Relaxed crystal structures

FeNi (Pmma), relaxed in r2SCAN:
{"group": "Pmma", "cell": {"a": 4.162, "b": 2.497, "c": 4.333}, "sites": [["Fe", "2e", 0.25, 0, 0.3119], ["Ni", "2f", 0.25, 0.5, 0.8201]]}
